Relaxed structures from a DFT study of O3 adsorbed on bare hexagonal La2O3(0001)

They can include metastable forms and reference structures, such as a clean host or a free molecule. Learned potentials proposed many of the starting structures, and made any amorphous part.

A slab (La36O57), relaxed in r2SCAN+rVV10 with the first 45 atoms held:
93
Lattice="11.7859 0 0 -5.893 10.2069 0 0 0 27" pbc="T T F"
O 1.963 1.134 5
O 5.891 1.134 5
O 9.82 1.134 5
O -0.001 4.536 5
O 3.927 4.536 5
O 7.856 4.536 5
O -1.966 7.938 5
O 1.963 7.938 5
O 5.891 7.938 5
La -0.001 2.267 5.603
La 3.928 2.267 5.603
La 7.856 2.267 5.603
La -1.965 5.67 5.603
La 1.963 5.67 5.603
La 5.892 5.67 5.603
La -3.93 9.072 5.603
La -0.001 9.072 5.603
La 3.928 9.072 5.603
O 3.926 0 7.106
O 7.855 0 7.106
O 11.784 0 7.106
O 1.962 3.402 7.106
O 5.891 3.402 7.106
O 9.819 3.402 7.106
O -0.002 6.805 7.106
O 3.926 6.805 7.106
O 7.855 6.805 7.106
La 1.96 1.131 8.585
La 5.888 1.131 8.585
La 9.817 1.131 8.585
La -0.005 4.533 8.585
La 3.924 4.533 8.585
La 7.853 4.533 8.585
La -1.969 7.936 8.585
La 1.96 7.936 8.585
La 5.888 7.936 8.585
O -0.004 2.265 9.241
O 3.924 2.265 9.241
O 7.853 2.265 9.241
O -1.968 5.668 9.241
O 1.96 5.668 9.241
O 5.889 5.668 9.241
O -3.933 9.07 9.241
O -0.004 9.07 9.241
O 3.924 9.07 9.241
O 5.888 1.11 11.038
O 3.951 4.544 10.982
O 7.835 4.544 10.998
O -1.951 7.947 11.039
O 1.941 7.946 11.045
O 5.893 7.907 10.982
O 1.936 1.145 11.07
O 9.832 1.14 11.073
O -0.005 4.516 11.073
La -0.01 2.268 11.748
La 3.919 2.292 11.689
La 7.841 2.283 11.674
La -1.99 5.669 11.675
La 1.997 5.653 11.681
La 5.882 5.672 11.689
La 3.956 9.044 11.682
La -3.958 9.061 11.689
La -0.006 9.071 11.678
O 2.181 3.516 13.144
O 9.606 3.52 13.104
O 3.919 6.805 13.135
O 5.896 9.954 13.142
O 3.872 0.028 13.208
O 7.893 0.029 13.221
O 5.887 3.373 13.173
O -3.911 6.816 13.173
O -0.012 6.75 13.222
O -0.212 2.385 14.37
La 9.678 1.037 14.669
La 1.989 1.115 14.668
La 5.864 1.143 14.679
La 3.905 4.521 14.707
La 7.838 4.542 14.697
La 0.008 4.701 14.672
La 1.956 7.938 14.662
La -1.991 7.951 14.679
La 5.89 7.96 14.707
O -0.015 9.076 15.239
O 3.916 2.234 15.304
O 7.83 2.265 15.329
O -1.98 5.687 15.331
O 1.983 5.719 15.313
O 5.887 5.67 15.254
O 3.891 9.025 15.312
O -3.909 9.092 15.303
O -0.038 1.022 16.574
O 1.058 2.919 16.575
O 0.067 2.225 17.105

A slab (La36O57), relaxed in r2SCAN+rVV10 with the first 45 atoms held:
93
Lattice="11.7859 0 0 -5.893 10.2069 0 0 0 27" pbc="T T F"
O 1.963 1.134 5
O 5.891 1.134 5
O 9.82 1.134 5
O -0.001 4.536 5
O 3.927 4.536 5
O 7.856 4.536 5
O -1.966 7.938 5
O 1.963 7.938 5
O 5.891 7.938 5
La -0.001 2.267 5.603
La 3.928 2.267 5.603
La 7.856 2.267 5.603
La -1.965 5.67 5.603
La 1.963 5.67 5.603
La 5.892 5.67 5.603
La -3.93 9.072 5.603
La -0.001 9.072 5.603
La 3.928 9.072 5.603
O 3.926 0 7.106
O 7.855 0 7.106
O 11.784 0 7.106
O 1.962 3.402 7.106
O 5.891 3.402 7.106
O 9.819 3.402 7.106
O -0.002 6.805 7.106
O 3.926 6.805 7.106
O 7.855 6.805 7.106
La 1.96 1.131 8.585
La 5.888 1.131 8.585
La 9.817 1.131 8.585
La -0.005 4.533 8.585
La 3.924 4.533 8.585
La 7.853 4.533 8.585
La -1.969 7.936 8.585
La 1.96 7.936 8.585
La 5.888 7.936 8.585
O -0.004 2.265 9.241
O 3.924 2.265 9.241
O 7.853 2.265 9.241
O -1.968 5.668 9.241
O 1.96 5.668 9.241
O 5.889 5.668 9.241
O -3.933 9.07 9.241
O -0.004 9.07 9.241
O 3.924 9.07 9.241
O 5.889 1.111 11.038
O 3.943 4.544 10.998
O 7.827 4.544 10.982
O -1.951 7.947 11.044
O 1.942 7.947 11.039
O 5.884 7.908 10.982
O 1.945 1.139 11.073
O 9.841 1.145 11.068
O -0.004 4.516 11.073
La 0.001 2.268 11.748
La 3.936 2.283 11.675
La 7.858 2.292 11.689
La -2.006 5.653 11.681
La 1.981 5.669 11.674
La 5.896 5.672 11.689
La -3.965 9.044 11.681
La -0.003 9.071 11.678
La 3.95 9.061 11.689
O 2.171 3.521 13.103
O 9.597 3.516 13.143
O 7.856 6.803 13.133
O 5.878 9.956 13.143
O 3.885 0.029 13.221
O 7.906 0.028 13.208
O 5.891 3.374 13.173
O 0.002 6.752 13.221
O 3.903 6.816 13.173
O 0.204 2.385 14.371
La 2.099 1.036 14.671
La 5.914 1.143 14.68
La 9.789 1.114 14.67
La 3.938 4.542 14.697
La 7.871 4.52 14.706
La -0.018 4.701 14.67
La -1.964 7.938 14.662
La 1.982 7.951 14.679
La 5.886 7.958 14.707
O 0.007 9.076 15.24
O 7.861 2.233 15.303
O 3.947 2.265 15.329
O -1.993 5.719 15.311
O 1.971 5.687 15.328
O 5.89 5.669 15.255
O -3.9 9.023 15.31
O 3.9 9.092 15.304
O 0.032 1.021 16.576
O -1.063 2.917 16.579
O -0.072 2.225 17.107

A slab (La36O57), relaxed in r2SCAN+rVV10 with the first 45 atoms held:
93
Lattice="11.7859 0 0 -5.893 10.2069 0 0 0 27" pbc="T T F"
O 1.963 1.134 5
O 5.891 1.134 5
O 9.82 1.134 5
O -0.001 4.536 5
O 3.927 4.536 5
O 7.856 4.536 5
O -1.966 7.938 5
O 1.963 7.938 5
O 5.891 7.938 5
La -0.001 2.267 5.603
La 3.928 2.267 5.603
La 7.856 2.267 5.603
La -1.965 5.67 5.603
La 1.963 5.67 5.603
La 5.892 5.67 5.603
La -3.93 9.072 5.603
La -0.001 9.072 5.603
La 3.928 9.072 5.603
O 3.926 0 7.106
O 7.855 0 7.106
O 11.784 0 7.106
O 1.962 3.402 7.106
O 5.891 3.402 7.106
O 9.819 3.402 7.106
O -0.002 6.805 7.106
O 3.926 6.805 7.106
O 7.855 6.805 7.106
La 1.96 1.131 8.585
La 5.888 1.131 8.585
La 9.817 1.131 8.585
La -0.005 4.533 8.585
La 3.924 4.533 8.585
La 7.853 4.533 8.585
La -1.969 7.936 8.585
La 1.96 7.936 8.585
La 5.888 7.936 8.585
O -0.004 2.265 9.241
O 3.924 2.265 9.241
O 7.853 2.265 9.241
O -1.968 5.668 9.241
O 1.96 5.668 9.241
O 5.889 5.668 9.241
O -3.933 9.07 9.241
O -0.004 9.07 9.241
O 3.924 9.07 9.241
O 5.88 1.093 10.987
O 1.944 1.153 11.047
O -0.007 4.502 11.028
O -1.923 7.964 10.981
O 1.932 7.965 10.979
O 9.819 1.146 11.052
O 7.837 4.53 11.101
O 3.959 4.551 11.072
O 5.879 7.899 11.086
La 7.804 2.231 11.673
La -0.003 2.252 11.661
La 3.944 2.26 11.687
La -1.957 5.716 11.659
La 1.956 5.698 11.691
La -3.916 9.053 11.712
La 0.007 9.068 11.686
La 3.901 9.055 11.691
La 5.896 5.663 11.76
O 5.842 3.122 13.114
O -3.619 6.937 13.095
O 3.856 0.021 13.199
O -1.961 3.454 13.232
O 0.064 6.694 13.22
O 3.619 6.935 13.19
O 1.962 10.183 13.167
O 5.891 10.165 13.202
O 2.003 3.573 13.276
O 5.973 5.643 14.43
La 9.812 1.168 14.641
La -0.111 4.485 14.602
La 7.955 4.485 14.575
La 1.964 1.094 14.714
La 5.865 1.147 14.693
La 3.937 4.498 14.687
La -2.011 7.92 14.719
La 2.003 8.035 14.744
La 5.784 7.983 14.77
O 0 2.263 15.236
O -0.013 9.072 15.228
O 3.91 2.276 15.344
O 7.846 2.282 15.276
O -1.986 5.639 15.342
O 3.894 9.214 15.309
O -3.979 9.058 15.361
O 1.813 5.602 15.648
O 4.355 6.442 16.258
O 2.348 5.679 17.003
O 3.201 6.81 17.019

A slab (La36O57), relaxed in r2SCAN+rVV10 with the first 45 atoms held:
93
Lattice="11.7859 0 0 -5.893 10.2069 0 0 0 27" pbc="T T F"
O 1.963 1.134 5
O 5.891 1.134 5
O 9.82 1.134 5
O -0.001 4.536 5
O 3.927 4.536 5
O 7.856 4.536 5
O -1.966 7.938 5
O 1.963 7.938 5
O 5.891 7.938 5
La -0.001 2.267 5.603
La 3.928 2.267 5.603
La 7.856 2.267 5.603
La -1.965 5.67 5.603
La 1.963 5.67 5.603
La 5.892 5.67 5.603
La -3.93 9.072 5.603
La -0.001 9.072 5.603
La 3.928 9.072 5.603
O 3.926 0 7.106
O 7.855 0 7.106
O 11.784 0 7.106
O 1.962 3.402 7.106
O 5.891 3.402 7.106
O 9.819 3.402 7.106
O -0.002 6.805 7.106
O 3.926 6.805 7.106
O 7.855 6.805 7.106
La 1.96 1.131 8.585
La 5.888 1.131 8.585
La 9.817 1.131 8.585
La -0.005 4.533 8.585
La 3.924 4.533 8.585
La 7.853 4.533 8.585
La -1.969 7.936 8.585
La 1.96 7.936 8.585
La 5.888 7.936 8.585
O -0.004 2.265 9.241
O 3.924 2.265 9.241
O 7.853 2.265 9.241
O -1.968 5.668 9.241
O 1.96 5.668 9.241
O 5.889 5.668 9.241
O -3.933 9.07 9.241
O -0.004 9.07 9.241
O 3.924 9.07 9.241
O 5.887 1.113 11.035
O 3.947 4.541 10.984
O 7.858 4.531 11.033
O -1.954 7.946 11.035
O 5.893 7.913 10.984
O 1.944 1.141 11.058
O 9.818 1.135 11.062
O -0.007 4.531 11.062
O 1.942 7.946 11.054
La -0.009 2.268 11.724
La 3.912 2.289 11.696
La 7.827 2.259 11.671
La -1.976 5.694 11.671
La 1.998 5.651 11.684
La 5.882 5.672 11.694
La 3.957 9.046 11.685
La -3.96 9.069 11.696
La -0.011 9.074 11.681
O 9.643 3.5 13.114
O 3.937 6.794 13.125
O 3.884 0.02 13.202
O 7.882 0.034 13.224
O 5.874 3.386 13.181
O 2.172 3.501 13.159
O -3.929 6.821 13.181
O -0.022 6.758 13.223
O 5.907 9.97 13.159
O -0.374 2.478 14.173
La 1.942 7.946 14.649
La 9.652 1.021 14.722
La 1.946 1.139 14.693
La 5.84 1.144 14.685
La 3.899 4.519 14.717
La 7.807 4.56 14.724
La 0.009 4.732 14.721
La -2.004 7.972 14.685
La 5.889 7.965 14.717
O 3.892 2.224 15.302
O 7.806 2.279 15.329
O -2.004 5.702 15.329
O 1.995 5.739 15.307
O 5.88 5.673 15.287
O 3.88 9.004 15.307
O -3.913 9.118 15.302
O -0.021 9.08 15.252
O -0.103 1.03 16.51
O 1.016 2.968 16.51
O -0.035 2.283 17.001
